Relaxed structures from a DFT study of the etch step (*N)3SiF + HF(g) + NH3(g) → (*N)2SiF2 + *NH + NH3(g) (HF breaking the Si-N back bond, with NH3 as the proton's relay) on amorphous Si3N4 with 4.3 NH2 and 4.3 NH per nm²

They can include metastable forms, forms that only their symmetry keeps from distorting, and reference structures, such as a clean host or a free molecule. Many lattices were held, and may come from another functional. Learned potentials proposed many of the starting structures, and made any amorphous part.

A slab (2 F, 27 H, 45 N and 31 Si atoms), relaxed in r2SCAN+rVV10 with the first 39 atoms held:
105
Lattice="10.7284 0 0 0.5929 10.8538 0 0 0 25" pbc="T T F"
H 2.188 4.547 6
H 5.754 2.33 6.18
H 10.494 4.261 6.169
H 3.997 7.335 6.398
H 6.981 8.052 6.418
H 3.483 2.948 6.589
H 6.258 10.457 6.727
H 5.228 4.859 6.786
Si 1.007 4.577 6.898
H 1.956 8.568 7.009
H 10.335 1.802 7.179
N 3.734 6.919 7.282
Si 5.192 1.868 7.478
N 3.711 2.662 7.536
N 8.811 6.255 7.483
H 2.967 10.382 7.474
N 5.474 0.144 7.553
H 8.732 0.884 7.606
H 11.187 8.916 7.608
N 0.959 6.191 7.706
Si 7.428 7.49 7.714
N 8.138 0.096 7.828
Si 4.791 5.75 7.882
Si 2.231 7.385 7.867
N 10.335 8.554 8.019
N 1.193 3.546 8.275
Si 10.277 6.88 8.401
N 3.258 10.443 8.433
Si 10.619 2.415 8.501
N 6.178 6.616 8.522
Si 6.697 0.455 8.707
N 6.376 2.136 8.839
Si 2.889 3.427 8.774
Si 9.291 9.658 8.783
Si 8.696 4.95 8.914
N 7.897 8.588 8.904
N 9.094 3.269 8.985
N 3.942 4.813 9.137
N 2.371 7.853 9.543
Si 2.257 0.79 9.618
N 0.539 1.141 9.557
Si 3.493 9.26 9.632
Si 7.489 3.027 9.843
N 9.808 5.974 9.777
N 7.282 4.743 9.906
N 3.047 2.269 10.014
N 4.99 8.629 10.001
Si 6.648 8.923 10.046
Si 6.45 6.215 10.217
N 7.114 10.533 10.347
N 9.655 10.522 10.315
Si 3.974 5.111 10.816
N 3.429 10.56 10.807
Si 10.533 0.271 10.905
H 0.229 3.698 10.927
Si 1.987 7.094 11.132
N 7.062 7.6 11.104
N 5.049 6.297 11.253
N 7.742 2.408 11.448
N 2.392 5.385 11.416
Si 10.046 5.745 11.439
Si 8.439 10.33 11.515
Si 3.682 2.449 11.612
N 4.678 3.782 11.556
N 10.298 4.048 11.616
Si 4.715 7.959 11.625
N 0.967 9.693 11.625
N 0.396 7.053 11.735
N 3.051 8.035 12.147
N 4.749 1.256 12.217
N 10.516 1.397 12.245
Si 9.366 2.726 12.253
Si 4.371 10.711 12.27
H 5.174 3.987 12.423
Si 10.657 8.563 12.429
N 8.982 8.859 12.377
Si 6.443 1.739 12.551
N 8.794 6.052 12.563
Si 7.941 7.514 12.554
N 5.266 9.291 12.598
N 2.321 2.773 12.682
N 7.397 0.369 12.909
Si 2.219 4.475 12.898
Si 2.139 9.395 12.859
H 8.453 5.281 13.126
N 2.339 0.023 13.311
Si 1.282 1.465 13.265
H 5.816 9.151 13.441
N 6.196 2.853 13.821
F 0.988 4.883 13.831
H 7.94 10.675 13.756
N 9.033 3.241 13.879
F 3.414 4.937 13.87
N 0.884 8.773 13.878
N 7.017 7.633 14.02
H 6.974 3.363 14.216
H 9.78 3.84 14.216
H 6.294 6.935 14.167
H 5.38 2.794 14.41
H 8.895 2.486 14.542
H 1.02 8.04 14.561
N 0.811 1.677 14.897
H 7.589 7.674 14.856
H 0.447 2.56 15.221
H 1.472 1.306 15.565

A slab (2 F, 27 H, 45 N and 31 Si atoms), relaxed in r2SCAN+rVV10 with the first 39 atoms held:
105
Lattice="10.7284 0 0 0.5929 10.8538 0 0 0 25" pbc="T T F"
H 2.188 4.547 6
H 5.754 2.33 6.18
H 10.494 4.261 6.169
H 3.997 7.335 6.398
H 6.981 8.052 6.418
H 3.483 2.948 6.589
H 6.258 10.457 6.727
H 5.228 4.859 6.786
Si 1.007 4.577 6.898
H 1.956 8.568 7.009
H 10.335 1.802 7.179
N 3.734 6.919 7.282
Si 5.192 1.868 7.478
N 3.711 2.662 7.536
N 8.811 6.255 7.483
H 2.967 10.382 7.474
N 5.474 0.144 7.553
H 8.732 0.884 7.606
H 11.187 8.916 7.608
N 0.959 6.191 7.706
Si 7.428 7.49 7.714
N 8.138 0.096 7.828
Si 4.791 5.75 7.882
Si 2.231 7.385 7.867
N 10.335 8.554 8.019
N 1.193 3.546 8.275
Si 10.277 6.88 8.401
N 3.258 10.443 8.433
Si 10.619 2.415 8.501
N 6.178 6.616 8.522
Si 6.697 0.455 8.707
N 6.376 2.136 8.839
Si 2.889 3.427 8.774
Si 9.291 9.658 8.783
Si 8.696 4.95 8.914
N 7.897 8.588 8.904
N 9.094 3.269 8.985
N 3.942 4.813 9.137
N 2.371 7.853 9.543
Si 2.258 0.79 9.62
N 0.539 1.143 9.56
Si 3.496 9.258 9.629
Si 7.488 3.028 9.843
N 9.808 5.973 9.78
N 7.28 4.742 9.901
N 3.039 2.275 10.022
N 4.991 8.625 10.002
Si 6.65 8.921 10.047
Si 6.453 6.215 10.218
N 7.111 10.532 10.345
N 9.651 10.527 10.315
Si 3.976 5.114 10.813
N 3.434 10.557 10.801
Si 10.529 0.274 10.904
H 0.241 3.689 10.94
Si 1.99 7.094 11.132
N 7.07 7.597 11.102
N 5.053 6.297 11.256
N 7.736 2.411 11.45
N 2.398 5.387 11.418
Si 10.049 5.741 11.443
N 4.688 3.782 11.547
Si 8.436 10.331 11.515
Si 3.686 2.453 11.616
N 10.309 4.042 11.627
Si 4.715 7.959 11.626
N 0.968 9.693 11.614
N 0.399 7.054 11.734
N 3.051 8.037 12.149
N 4.75 1.255 12.212
N 10.511 1.392 12.253
Si 9.353 2.736 12.263
Si 4.373 10.71 12.264
H 5.175 4.005 12.41
Si 10.657 8.565 12.421
N 8.982 8.861 12.374
Si 6.439 1.74 12.547
N 8.784 6.042 12.553
Si 7.946 7.508 12.554
N 5.27 9.292 12.597
N 2.341 2.784 12.71
Si 2.141 9.405 12.85
N 7.39 0.369 12.909
Si 2.219 4.494 12.91
Si 1.282 1.487 13.244
H 8.592 5.305 13.227
N 2.34 0.033 13.295
H 5.824 9.157 13.438
H 7.902 10.662 13.745
F 1 4.951 13.819
N 6.185 2.816 13.851
N 8.991 3.256 13.873
F 3.435 4.938 13.869
N 0.88 8.794 13.876
N 7.028 7.644 14.023
H 6.853 3.512 14.143
H 6.283 6.97 14.17
H 5.295 2.864 14.322
H 9.867 3.467 14.35
H 8.519 2.558 14.439
H 1.02 8.056 14.554
N 0.752 1.89 14.828
H 7.602 7.664 14.858
H 10.754 1.282 15.189
H 1.495 1.944 15.515
